Relaxed structures from a DFT study of the reaction SiCl2(g) + H* → SiHCl2* (insertion in a surface bond) at a surface Si atom at a step's edge on H-covered Si(001)-2×1 with unrebonded SB steps

They can include metastable forms and reference structures, such as a clean host or a free molecule. Learned potentials proposed many of the starting structures, and made any amorphous part.

A slab (Cl2H100Si205), relaxed in r2SCAN+rVV10 with the first 128 atoms held:
307
Lattice="15.3748 0 0 0 30.7495 0 0 0 25" pbc="T T F"
H 1.922 0.789 6
H 5.766 0.789 6
H 9.609 0.789 6
H 13.453 0.789 6
H 1.922 3.055 6
H 5.766 3.055 6
H 9.609 3.055 6
H 13.453 3.055 6
H 1.922 4.633 6
H 5.766 4.633 6
H 9.609 4.633 6
H 13.453 4.633 6
H 1.922 6.899 6
H 5.766 6.899 6
H 9.609 6.899 6
H 13.453 6.899 6
H 1.922 8.476 6
H 5.766 8.476 6
H 9.609 8.476 6
H 13.453 8.476 6
H 1.922 10.742 6
H 5.766 10.742 6
H 9.609 10.742 6
H 13.453 10.742 6
H 1.922 12.32 6
H 5.766 12.32 6
H 9.609 12.32 6
H 13.453 12.32 6
H 1.922 14.586 6
H 5.766 14.586 6
H 9.609 14.586 6
H 13.453 14.586 6
H 1.922 16.164 6
H 5.766 16.164 6
H 9.609 16.164 6
H 13.453 16.164 6
H 1.922 18.43 6
H 5.766 18.43 6
H 9.609 18.43 6
H 13.453 18.43 6
H 1.922 20.007 6
H 5.766 20.007 6
H 9.609 20.007 6
H 13.453 20.007 6
H 1.922 22.273 6
H 5.766 22.273 6
H 9.609 22.273 6
H 13.453 22.273 6
H 1.922 23.851 6
H 5.766 23.851 6
H 9.609 23.851 6
H 13.453 23.851 6
H 1.922 26.117 6
H 5.766 26.117 6
H 9.609 26.117 6
H 13.453 26.117 6
H 1.922 27.695 6
H 5.766 27.695 6
H 9.609 27.695 6
H 13.453 27.695 6
H 1.922 29.961 6
H 5.766 29.961 6
H 9.609 29.961 6
H 13.453 29.961 6
Si 1.922 1.922 6.968
Si 5.766 1.922 6.968
Si 9.609 1.922 6.968
Si 13.453 1.922 6.968
Si 1.922 5.766 6.968
Si 5.766 5.766 6.968
Si 9.609 5.766 6.968
Si 13.453 5.766 6.968
Si 1.922 9.609 6.968
Si 5.766 9.609 6.968
Si 9.609 9.609 6.968
Si 13.453 9.609 6.968
Si 1.922 13.453 6.968
Si 5.766 13.453 6.968
Si 9.609 13.453 6.968
Si 13.453 13.453 6.968
Si 1.922 17.297 6.968
Si 5.766 17.297 6.968
Si 9.609 17.297 6.968
Si 13.453 17.297 6.968
Si 1.922 21.14 6.968
Si 5.766 21.14 6.968
Si 9.609 21.14 6.968
Si 13.453 21.14 6.968
Si 1.922 24.984 6.968
Si 5.766 24.984 6.968
Si 9.609 24.984 6.968
Si 13.453 24.984 6.968
Si 1.922 28.828 6.968
Si 5.766 28.828 6.968
Si 9.609 28.828 6.968
Si 13.453 28.828 6.968
Si 0 1.922 8.327
Si 3.844 1.922 8.327
Si 7.687 1.922 8.327
Si 11.531 1.922 8.327
Si 0 5.766 8.327
Si 3.844 5.766 8.327
Si 7.687 5.766 8.327
Si 11.531 5.766 8.327
Si 0 9.609 8.327
Si 3.844 9.609 8.327
Si 7.687 9.609 8.327
Si 11.531 9.609 8.327
Si 0 13.453 8.327
Si 3.844 13.453 8.327
Si 7.687 13.453 8.327
Si 11.531 13.453 8.327
Si 0 17.297 8.327
Si 3.844 17.297 8.327
Si 7.687 17.297 8.327
Si 11.531 17.297 8.327
Si 0 21.14 8.327
Si 3.844 21.14 8.327
Si 7.687 21.14 8.327
Si 11.531 21.14 8.327
Si 0 24.984 8.327
Si 3.844 24.984 8.327
Si 7.687 24.984 8.327
Si 11.531 24.984 8.327
Si 0 28.828 8.327
Si 3.844 28.828 8.327
Si 7.687 28.828 8.327
Si 11.531 28.828 8.327
Si 0 0.002 9.624
Si 3.844 0.002 9.624
Si 7.688 0.001 9.624
Si 11.531 0.002 9.624
Si 0.002 7.686 9.625
Si 3.844 7.686 9.624
Si 7.688 7.685 9.624
Si 11.535 7.685 9.622
Si 0.001 3.844 9.745
Si 3.842 3.843 9.744
Si 7.689 3.843 9.745
Si 11.533 3.843 9.744
Si 3.86 11.514 9.717
Si 7.669 11.515 9.716
Si 11.547 11.515 9.717
Si 15.357 11.514 9.716
Si 3.859 15.372 9.685
Si 7.666 15.369 9.689
Si 11.549 15.37 9.689
Si 15.352 15.372 9.685
Si 3.877 19.219 9.681
Si 7.653 19.218 9.682
Si 11.568 19.22 9.679
Si 15.342 19.219 9.681
Si 3.864 23.066 9.686
Si 7.667 23.065 9.686
Si 11.552 23.066 9.686
Si 15.355 23.066 9.686
Si 3.861 26.923 9.714
Si 7.67 26.923 9.714
Si 11.548 26.924 9.714
Si 15.358 26.923 9.714
Si 1.922 0.021 10.932
Si 5.766 0.006 10.932
Si 9.609 0.019 10.932
Si 13.453 0.006 10.932
Si 1.923 7.668 10.933
Si 5.765 7.68 10.932
Si 9.614 7.659 10.925
Si 13.455 7.681 10.933
Si 9.613 19.222 10.948
Si 1.918 15.33 10.994
Si 9.606 15.324 11.003
Si 1.922 19.219 10.954
Si 1.922 23.11 10.994
Si 9.61 23.11 10.993
Si 5.764 3.84 11.147
Si 9.612 3.838 11.149
Si 1.921 11.445 11.056
Si 9.606 11.438 11.056
Si 5.767 11.515 11.146
Si 13.452 11.519 11.143
Si 5.761 15.39 11.1
Si 13.451 15.387 11.1
Si 5.764 19.22 11.124
Si 13.454 19.221 11.123
Si 5.765 23.052 11.1
Si 13.454 23.053 11.099
Si 5.765 26.919 11.14
Si 13.453 26.92 11.14
Si 1.922 26.994 11.052
Si 9.609 26.994 11.052
Si 1.922 3.844 11.154
Si 13.454 3.844 11.151
Si 1.918 13.388 12.334
Si 1.922 17.288 12.268
Si 9.617 17.292 12.262
Si 1.922 21.151 12.268
Si 9.61 21.152 12.266
Si 1.922 25.055 12.334
Si 9.61 25.055 12.333
Si 1.922 1.831 12.416
Si 5.765 1.824 12.411
Si 9.61 1.829 12.416
Si 13.453 1.825 12.411
Si 9.616 5.848 12.409
Si 1.923 5.857 12.417
Si 5.762 5.856 12.406
Si 13.455 5.862 12.411
Si 1.924 9.488 12.402
Si 5.768 9.497 12.413
Si 9.615 9.476 12.392
Si 13.454 9.502 12.41
Si 9.615 13.371 12.353
Si 1.922 28.95 12.399
Si 5.766 28.934 12.408
Si 9.609 28.949 12.4
Si 13.453 28.935 12.407
Si 5.739 13.483 12.5
Si 13.448 13.484 12.497
Si 5.761 17.298 12.522
Si 13.454 17.299 12.518
Si 5.765 21.144 12.522
Si 13.454 21.144 12.521
Si 5.766 24.956 12.496
Si 13.454 24.957 12.495
Si -0.001 1.211 13.629
Si 3.845 1.21 13.629
Si 7.687 1.21 13.628
Si 11.532 1.21 13.629
Si 0.001 6.478 13.629
Si 3.846 6.476 13.63
Si 7.69 6.457 13.615
Si 11.533 6.475 13.628
Si 0.002 8.889 13.626
Si 3.845 8.888 13.629
Si 7.697 8.861 13.608
Si 11.532 8.886 13.626
Si 0.001 29.548 13.624
Si 3.843 29.548 13.624
Si 7.688 29.548 13.624
Si 11.531 29.548 13.624
Si 7.803 17.319 13.743
Si 0.066 13.483 13.768
Si 3.755 13.478 13.787
Si 11.466 13.481 13.788
Si 7.741 13.574 13.751
Si 0.109 17.3 13.759
Si 3.73 17.293 13.766
Si 11.425 17.302 13.759
Si 0.111 21.14 13.761
Si 3.733 21.138 13.762
Si 7.799 21.147 13.759
Si 11.421 21.143 13.76
Si 0.071 24.958 13.768
Si 3.773 24.956 13.769
Si 7.759 24.962 13.768
Si 11.461 24.959 13.768
H 3.728 12.244 14.631
H 0.084 12.265 14.638
H 0.088 26.175 14.64
H 3.757 26.173 14.64
H 7.775 26.181 14.635
H 11.444 26.177 14.638
H 7.678 12.316 14.703
H 11.464 12.264 14.657
H 3.848 1.738 15.025
H 7.684 1.739 15.024
H 11.534 1.738 15.025
H 15.372 1.739 15.026
H 3.85 5.944 15.025
H 7.688 5.936 15.014
H 11.533 5.944 15.024
H 15.373 5.949 15.026
H 0.009 9.419 15.021
H 3.839 9.418 15.024
H 7.718 9.37 15.009
H 11.515 9.419 15.02
Si 0.707 15.391 14.997
Si 3.117 15.389 15.011
Si 8.421 15.441 15.015
Si 10.825 15.398 15.004
Si 0.717 19.219 14.979
Si 3.124 19.217 14.98
Si 8.408 19.229 14.975
Si 10.814 19.222 14.977
Si 3.128 23.049 14.996
Si 0.716 23.05 14.996
Si 8.404 23.056 14.995
Si 10.816 23.052 14.995
H 0.008 29.019 15.019
H 3.835 29.018 15.019
H 7.695 29.019 15.019
H 11.524 29.018 15.019
H 0.163 15.411 16.386
H 3.641 15.421 16.405
H 11.359 15.423 16.396
H 7.864 15.496 16.391
H 0.179 19.219 16.371
H 3.661 19.219 16.373
H 7.866 19.216 16.366
H 11.351 19.221 16.37
H 0.18 23.031 16.389
H 3.664 23.031 16.389
H 7.868 23.034 16.388
H 11.352 23.033 16.388
Si 7.37 11.792 16.484
Cl 5.931 13.284 16.909
Cl 9.148 12.699 17.188

A slab (Cl2H100Si205), relaxed in r2SCAN+rVV10 with the first 128 atoms held:
307
Lattice="15.3748 0 0 0 30.7495 0 0 0 25" pbc="T T F"
H 1.922 0.789 6
H 5.766 0.789 6
H 9.609 0.789 6
H 13.453 0.789 6
H 1.922 3.055 6
H 5.766 3.055 6
H 9.609 3.055 6
H 13.453 3.055 6
H 1.922 4.633 6
H 5.766 4.633 6
H 9.609 4.633 6
H 13.453 4.633 6
H 1.922 6.899 6
H 5.766 6.899 6
H 9.609 6.899 6
H 13.453 6.899 6
H 1.922 8.476 6
H 5.766 8.476 6
H 9.609 8.476 6
H 13.453 8.476 6
H 1.922 10.742 6
H 5.766 10.742 6
H 9.609 10.742 6
H 13.453 10.742 6
H 1.922 12.32 6
H 5.766 12.32 6
H 9.609 12.32 6
H 13.453 12.32 6
H 1.922 14.586 6
H 5.766 14.586 6
H 9.609 14.586 6
H 13.453 14.586 6
H 1.922 16.164 6
H 5.766 16.164 6
H 9.609 16.164 6
H 13.453 16.164 6
H 1.922 18.43 6
H 5.766 18.43 6
H 9.609 18.43 6
H 13.453 18.43 6
H 1.922 20.007 6
H 5.766 20.007 6
H 9.609 20.007 6
H 13.453 20.007 6
H 1.922 22.273 6
H 5.766 22.273 6
H 9.609 22.273 6
H 13.453 22.273 6
H 1.922 23.851 6
H 5.766 23.851 6
H 9.609 23.851 6
H 13.453 23.851 6
H 1.922 26.117 6
H 5.766 26.117 6
H 9.609 26.117 6
H 13.453 26.117 6
H 1.922 27.695 6
H 5.766 27.695 6
H 9.609 27.695 6
H 13.453 27.695 6
H 1.922 29.961 6
H 5.766 29.961 6
H 9.609 29.961 6
H 13.453 29.961 6
Si 1.922 1.922 6.968
Si 5.766 1.922 6.968
Si 9.609 1.922 6.968
Si 13.453 1.922 6.968
Si 1.922 5.766 6.968
Si 5.766 5.766 6.968
Si 9.609 5.766 6.968
Si 13.453 5.766 6.968
Si 1.922 9.609 6.968
Si 5.766 9.609 6.968
Si 9.609 9.609 6.968
Si 13.453 9.609 6.968
Si 1.922 13.453 6.968
Si 5.766 13.453 6.968
Si 9.609 13.453 6.968
Si 13.453 13.453 6.968
Si 1.922 17.297 6.968
Si 5.766 17.297 6.968
Si 9.609 17.297 6.968
Si 13.453 17.297 6.968
Si 1.922 21.14 6.968
Si 5.766 21.14 6.968
Si 9.609 21.14 6.968
Si 13.453 21.14 6.968
Si 1.922 24.984 6.968
Si 5.766 24.984 6.968
Si 9.609 24.984 6.968
Si 13.453 24.984 6.968
Si 1.922 28.828 6.968
Si 5.766 28.828 6.968
Si 9.609 28.828 6.968
Si 13.453 28.828 6.968
Si 0 1.922 8.327
Si 3.844 1.922 8.327
Si 7.687 1.922 8.327
Si 11.531 1.922 8.327
Si 0 5.766 8.327
Si 3.844 5.766 8.327
Si 7.687 5.766 8.327
Si 11.531 5.766 8.327
Si 0 9.609 8.327
Si 3.844 9.609 8.327
Si 7.687 9.609 8.327
Si 11.531 9.609 8.327
Si 0 13.453 8.327
Si 3.844 13.453 8.327
Si 7.687 13.453 8.327
Si 11.531 13.453 8.327
Si 0 17.297 8.327
Si 3.844 17.297 8.327
Si 7.687 17.297 8.327
Si 11.531 17.297 8.327
Si 0 21.14 8.327
Si 3.844 21.14 8.327
Si 7.687 21.14 8.327
Si 11.531 21.14 8.327
Si 0 24.984 8.327
Si 3.844 24.984 8.327
Si 7.687 24.984 8.327
Si 11.531 24.984 8.327
Si 0 28.828 8.327
Si 3.844 28.828 8.327
Si 7.687 28.828 8.327
Si 11.531 28.828 8.327
Si 0 0.002 9.624
Si 3.843 0.001 9.624
Si 7.687 0.001 9.624
Si 11.531 0.002 9.624
Si 3.835 7.684 9.62
Si 7.686 7.685 9.625
Si 11.527 7.687 9.625
Si 15.371 7.686 9.625
Si -0.001 3.843 9.745
Si 3.839 3.842 9.742
Si 7.687 3.843 9.744
Si 11.531 3.842 9.743
Si 3.859 11.514 9.717
Si 7.672 11.514 9.717
Si 11.545 11.513 9.72
Si 15.356 11.514 9.717
Si 3.869 15.368 9.691
Si 7.668 15.37 9.688
Si 11.561 15.373 9.682
Si 15.359 15.371 9.687
Si 3.877 19.219 9.681
Si 7.654 19.219 9.681
Si 11.569 19.22 9.68
Si 15.343 19.219 9.682
Si 3.864 23.066 9.686
Si 7.668 23.066 9.686
Si 11.552 23.066 9.686
Si 15.355 23.066 9.686
Si 3.861 26.923 9.714
Si 7.67 26.924 9.714
Si 11.548 26.924 9.714
Si 15.358 26.923 9.714
Si 1.921 0.02 10.932
Si 5.765 0.004 10.932
Si 9.609 0.021 10.932
Si 13.453 0.007 10.932
Si 1.917 7.666 10.933
Si 5.756 7.669 10.921
Si 9.606 7.671 10.936
Si 13.448 7.682 10.934
Si 9.613 19.228 10.947
Si 1.926 15.327 10.997
Si 9.618 15.342 10.982
Si 1.923 19.218 10.954
Si 1.922 23.109 10.995
Si 9.61 23.113 10.993
Si 5.76 3.835 11.144
Si 9.611 3.84 11.148
Si 1.921 11.443 11.056
Si 9.606 11.444 11.065
Si 5.767 11.508 11.142
Si 13.45 11.52 11.146
Si 5.773 15.376 11.113
Si 13.458 15.387 11.103
Si 5.765 19.219 11.121
Si 13.456 19.221 11.124
Si 5.766 23.051 11.099
Si 13.454 23.053 11.099
Si 5.765 26.918 11.14
Si 13.453 26.92 11.14
Si 1.922 26.993 11.052
Si 9.609 26.996 11.051
Si 1.919 3.843 11.153
Si 13.452 3.844 11.151
Si 1.927 13.383 12.338
Si 9.635 13.404 12.326
Si 1.926 17.286 12.27
Si 9.62 17.299 12.257
Si 1.923 21.15 12.268
Si 9.611 21.156 12.266
Si 1.922 25.054 12.334
Si 9.61 25.058 12.333
Si 1.921 1.83 12.416
Si 5.764 1.822 12.41
Si 9.609 1.831 12.416
Si 13.452 1.826 12.411
Si 5.752 5.849 12.399
Si 1.917 5.855 12.416
Si 9.611 5.85 12.409
Si 13.449 5.862 12.412
Si 1.917 9.485 12.402
Si 5.75 9.486 12.394
Si 9.599 9.487 12.419
Si 13.445 9.501 12.411
Si 1.921 28.949 12.399
Si 5.765 28.933 12.408
Si 13.453 28.935 12.408
Si 9.609 28.95 12.399
Si 5.76 13.458 12.519
Si 13.454 13.486 12.504
Si 5.764 17.296 12.519
Si 13.458 17.299 12.521
Si 5.766 21.143 12.521
Si 13.455 21.145 12.521
Si 5.766 24.956 12.495
Si 13.454 24.957 12.496
Si -0.001 1.21 13.629
Si 3.844 1.209 13.629
Si 7.686 1.211 13.628
Si 11.531 1.21 13.629
Si 7.677 6.446 13.609
Si 3.84 6.472 13.628
Si 11.527 6.474 13.63
Si 15.37 6.477 13.629
Si 7.661 8.847 13.601
Si 3.837 8.884 13.627
Si 11.526 8.887 13.635
Si 15.369 8.888 13.626
Si 0 29.548 13.624
Si 3.843 29.547 13.624
Si 7.687 29.548 13.624
Si 11.53 29.548 13.624
Si 7.788 13.569 13.747
Si 7.803 17.322 13.737
Si 0.075 13.482 13.773
Si 3.767 13.471 13.791
Si 11.464 13.499 13.789
Si 0.115 17.298 13.763
Si 3.735 17.295 13.765
Si 11.425 17.307 13.756
Si 0.112 21.139 13.761
Si 3.734 21.139 13.761
Si 7.799 21.149 13.758
Si 11.422 21.146 13.759
Si 0.072 24.957 13.769
Si 3.773 24.957 13.768
Si 7.759 24.963 13.767
Si 11.461 24.962 13.768
H 0.09 12.264 14.643
H 11.434 12.273 14.648
H 0.088 26.174 14.64
H 3.757 26.174 14.64
H 7.774 26.183 14.635
H 11.445 26.18 14.637
H 3.738 12.251 14.656
H 7.988 12.311 14.668
H 3.847 1.738 15.025
H 7.683 1.74 15.024
H 11.534 1.739 15.025
H 15.371 1.739 15.025
H 3.847 5.939 15.022
H 7.673 5.929 15.01
H 11.528 5.941 15.025
H 15.367 5.947 15.025
H 7.623 9.331 15.01
H 0.003 9.418 15.021
H 3.843 9.418 15.02
H 11.53 9.413 15.031
Si 0.719 15.389 15.001
Si 3.131 15.387 15.008
Si 8.412 15.448 15.013
Si 10.821 15.413 15.014
Si 0.72 19.219 14.98
Si 3.128 19.218 14.981
Si 8.409 19.23 14.972
Si 10.815 19.226 14.975
Si 0.717 23.05 14.996
Si 3.129 23.049 14.996
Si 8.405 23.058 14.996
Si 10.816 23.056 14.996
H 0.007 29.018 15.019
H 3.835 29.017 15.019
H 7.695 29.019 15.019
H 11.523 29.019 15.019
Si 8.416 11.459 16.319
H 0.179 15.408 16.392
H 3.667 15.408 16.399
H 7.813 15.494 16.374
H 11.369 15.452 16.399
H 0.183 19.219 16.373
H 3.665 19.22 16.373
H 7.866 19.214 16.363
H 11.351 19.222 16.368
H 0.181 23.031 16.389
H 3.665 23.03 16.389
H 7.867 23.035 16.388
H 11.352 23.035 16.388
Cl 6.403 11.615 16.932
Cl 9.291 13.079 17.359

A slab (Cl2H100Si205), relaxed in r2SCAN+rVV10 with the first 128 atoms held:
307
Lattice="15.3748 0 0 0 30.7495 0 0 0 25" pbc="T T F"
H 1.922 0.789 6
H 5.766 0.789 6
H 9.609 0.789 6
H 13.453 0.789 6
H 1.922 3.055 6
H 5.766 3.055 6
H 9.609 3.055 6
H 13.453 3.055 6
H 1.922 4.633 6
H 5.766 4.633 6
H 9.609 4.633 6
H 13.453 4.633 6
H 1.922 6.899 6
H 5.766 6.899 6
H 9.609 6.899 6
H 13.453 6.899 6
H 1.922 8.476 6
H 5.766 8.476 6
H 9.609 8.476 6
H 13.453 8.476 6
H 1.922 10.742 6
H 5.766 10.742 6
H 9.609 10.742 6
H 13.453 10.742 6
H 1.922 12.32 6
H 5.766 12.32 6
H 9.609 12.32 6
H 13.453 12.32 6
H 1.922 14.586 6
H 5.766 14.586 6
H 9.609 14.586 6
H 13.453 14.586 6
H 1.922 16.164 6
H 5.766 16.164 6
H 9.609 16.164 6
H 13.453 16.164 6
H 1.922 18.43 6
H 5.766 18.43 6
H 9.609 18.43 6
H 13.453 18.43 6
H 1.922 20.007 6
H 5.766 20.007 6
H 9.609 20.007 6
H 13.453 20.007 6
H 1.922 22.273 6
H 5.766 22.273 6
H 9.609 22.273 6
H 13.453 22.273 6
H 1.922 23.851 6
H 5.766 23.851 6
H 9.609 23.851 6
H 13.453 23.851 6
H 1.922 26.117 6
H 5.766 26.117 6
H 9.609 26.117 6
H 13.453 26.117 6
H 1.922 27.695 6
H 5.766 27.695 6
H 9.609 27.695 6
H 13.453 27.695 6
H 1.922 29.961 6
H 5.766 29.961 6
H 9.609 29.961 6
H 13.453 29.961 6
Si 1.922 1.922 6.968
Si 5.766 1.922 6.968
Si 9.609 1.922 6.968
Si 13.453 1.922 6.968
Si 1.922 5.766 6.968
Si 5.766 5.766 6.968
Si 9.609 5.766 6.968
Si 13.453 5.766 6.968
Si 1.922 9.609 6.968
Si 5.766 9.609 6.968
Si 9.609 9.609 6.968
Si 13.453 9.609 6.968
Si 1.922 13.453 6.968
Si 5.766 13.453 6.968
Si 9.609 13.453 6.968
Si 13.453 13.453 6.968
Si 1.922 17.297 6.968
Si 5.766 17.297 6.968
Si 9.609 17.297 6.968
Si 13.453 17.297 6.968
Si 1.922 21.14 6.968
Si 5.766 21.14 6.968
Si 9.609 21.14 6.968
Si 13.453 21.14 6.968
Si 1.922 24.984 6.968
Si 5.766 24.984 6.968
Si 9.609 24.984 6.968
Si 13.453 24.984 6.968
Si 1.922 28.828 6.968
Si 5.766 28.828 6.968
Si 9.609 28.828 6.968
Si 13.453 28.828 6.968
Si 0 1.922 8.327
Si 3.844 1.922 8.327
Si 7.687 1.922 8.327
Si 11.531 1.922 8.327
Si 0 5.766 8.327
Si 3.844 5.766 8.327
Si 7.687 5.766 8.327
Si 11.531 5.766 8.327
Si 0 9.609 8.327
Si 3.844 9.609 8.327
Si 7.687 9.609 8.327
Si 11.531 9.609 8.327
Si 0 13.453 8.327
Si 3.844 13.453 8.327
Si 7.687 13.453 8.327
Si 11.531 13.453 8.327
Si 0 17.297 8.327
Si 3.844 17.297 8.327
Si 7.687 17.297 8.327
Si 11.531 17.297 8.327
Si 0 21.14 8.327
Si 3.844 21.14 8.327
Si 7.687 21.14 8.327
Si 11.531 21.14 8.327
Si 0 24.984 8.327
Si 3.844 24.984 8.327
Si 7.687 24.984 8.327
Si 11.531 24.984 8.327
Si 0 28.828 8.327
Si 3.844 28.828 8.327
Si 7.687 28.828 8.327
Si 11.531 28.828 8.327
Si 0 0.002 9.624
Si 3.843 0.002 9.624
Si 7.687 0.002 9.624
Si 11.531 0.002 9.624
Si -0.001 7.685 9.623
Si 3.839 7.684 9.621
Si 7.688 7.686 9.625
Si 11.528 7.686 9.626
Si 0 3.844 9.745
Si 3.842 3.843 9.745
Si 7.688 3.844 9.745
Si 11.53 3.844 9.745
Si 3.858 11.514 9.713
Si 7.672 11.514 9.715
Si 11.547 11.514 9.716
Si 15.357 11.514 9.715
Si 3.865 15.37 9.688
Si 7.668 15.37 9.687
Si 11.557 15.372 9.684
Si 15.357 15.371 9.687
Si 3.877 19.219 9.681
Si 7.654 19.218 9.682
Si 11.568 19.219 9.681
Si 15.341 19.218 9.682
Si 3.864 23.065 9.686
Si 7.667 23.066 9.686
Si 11.551 23.066 9.687
Si 15.355 23.065 9.686
Si 3.861 26.923 9.714
Si 7.67 26.924 9.714
Si 11.548 26.924 9.714
Si 15.358 26.923 9.714
Si 1.922 0.021 10.932
Si 5.765 0.006 10.932
Si 9.609 0.022 10.932
Si 13.453 0.007 10.932
Si 1.92 7.666 10.932
Si 5.761 7.673 10.924
Si 9.608 7.672 10.938
Si 13.452 7.68 10.93
Si 9.612 19.222 10.949
Si 1.923 15.327 10.997
Si 9.614 15.336 10.989
Si 1.922 19.218 10.954
Si 1.922 23.109 10.995
Si 9.609 23.111 10.994
Si 5.764 3.841 11.15
Si 1.921 11.442 11.055
Si 9.609 11.441 11.059
Si 5.764 11.51 11.136
Si 13.452 11.518 11.143
Si 5.769 15.382 11.106
Si 13.455 15.387 11.102
Si 5.764 19.219 11.121
Si 13.454 19.219 11.125
Si 5.765 23.051 11.099
Si 13.453 23.052 11.1
Si 5.765 26.919 11.14
Si 13.453 26.919 11.14
Si 1.922 26.994 11.052
Si 9.609 26.995 11.052
Si 1.921 3.843 11.153
Si 9.609 3.845 11.153
Si 13.453 3.844 11.151
Si 1.924 13.382 12.337
Si 9.63 13.391 12.328
Si 1.923 17.286 12.269
Si 9.616 17.293 12.264
Si 1.922 21.15 12.268
Si 9.61 21.152 12.267
Si 1.922 25.055 12.335
Si 9.609 25.056 12.334
Si 1.922 1.831 12.416
Si 5.765 1.824 12.411
Si 9.609 1.832 12.416
Si 13.453 1.826 12.411
Si 1.92 5.856 12.416
Si 5.762 5.859 12.408
Si 9.608 5.858 12.417
Si 13.451 5.862 12.41
Si 1.92 9.486 12.401
Si 5.757 9.493 12.394
Si 9.606 9.489 12.416
Si 13.451 9.5 12.404
Si 1.922 28.949 12.399
Si 5.765 28.934 12.408
Si 13.453 28.935 12.408
Si 9.609 28.951 12.399
Si 5.752 13.466 12.5
Si 13.455 13.483 12.5
Si 5.762 17.297 12.518
Si 13.455 17.296 12.523
Si 5.765 21.142 12.521
Si 13.453 21.143 12.522
Si 5.765 24.956 12.496
Si 13.453 24.956 12.496
Si -0.001 1.21 13.629
Si 3.844 1.21 13.629
Si 7.687 1.211 13.629
Si 11.532 1.211 13.628
Si 3.843 6.476 13.628
Si 7.682 6.475 13.626
Si 11.531 6.477 13.63
Si 15.372 6.477 13.628
Si 3.842 8.888 13.623
Si 7.67 8.884 13.618
Si 11.535 8.888 13.63
Si 15.372 8.889 13.623
Si 0 29.548 13.624
Si 3.843 29.548 13.624
Si 7.688 29.549 13.624
Si 11.53 29.549 13.624
Si 7.77 13.518 13.744
Si 7.798 17.307 13.743
Si 0.073 13.481 13.772
Si 3.767 13.474 13.784
Si 11.466 13.485 13.784
Si 0.113 17.297 13.763
Si 3.734 17.296 13.763
Si 11.423 17.298 13.764
Si 0.111 21.139 13.761
Si 3.733 21.138 13.761
Si 7.798 21.141 13.76
Si 11.42 21.141 13.761
Si 0.071 24.957 13.769
Si 3.773 24.956 13.769
Si 7.758 24.958 13.768
Si 11.46 24.958 13.768
H 0.088 12.264 14.643
H 7.862 12.269 14.624
H 11.448 12.256 14.64
H 0.087 26.174 14.641
H 3.757 26.173 14.641
H 7.773 26.175 14.64
H 11.444 26.175 14.64
H 3.748 12.255 14.651
H 3.847 1.738 15.025
H 7.684 1.739 15.025
H 11.534 1.739 15.025
H 15.371 1.739 15.025
H 3.847 5.947 15.024
H 7.677 5.949 15.023
H 11.535 5.946 15.025
H 15.37 5.948 15.024
H 0.003 9.42 15.018
H 3.845 9.422 15.016
H 7.627 9.411 15.009
H 11.553 9.416 15.023
Si 0.718 15.388 15
Si 3.13 15.388 15.004
Si 8.407 15.411 15.003
Si 10.815 15.394 15.01
Si 0.719 19.219 14.98
Si 3.127 19.218 14.98
Si 8.405 19.219 14.974
Si 10.812 19.22 14.978
Si 0.717 23.049 14.996
Si 3.128 23.049 14.996
Si 8.403 23.051 14.995
Si 10.814 23.051 14.996
H 0.008 29.018 15.019
H 3.835 29.018 15.019
H 7.696 29.018 15.019
H 11.522 29.019 15.019
H 0.18 15.407 16.391
H 3.667 15.409 16.396
H 11.348 15.419 16.403
H 7.818 15.466 16.371
H 0.182 19.218 16.373
H 3.664 19.219 16.373
H 7.864 19.21 16.366
H 11.346 19.221 16.372
H 0.18 23.03 16.389
H 3.664 23.03 16.388
H 7.867 23.031 16.388
H 11.35 23.031 16.388
Si 8.705 12.576 16.66
Cl 9.399 10.611 16.854
Cl 6.728 12.404 17.346
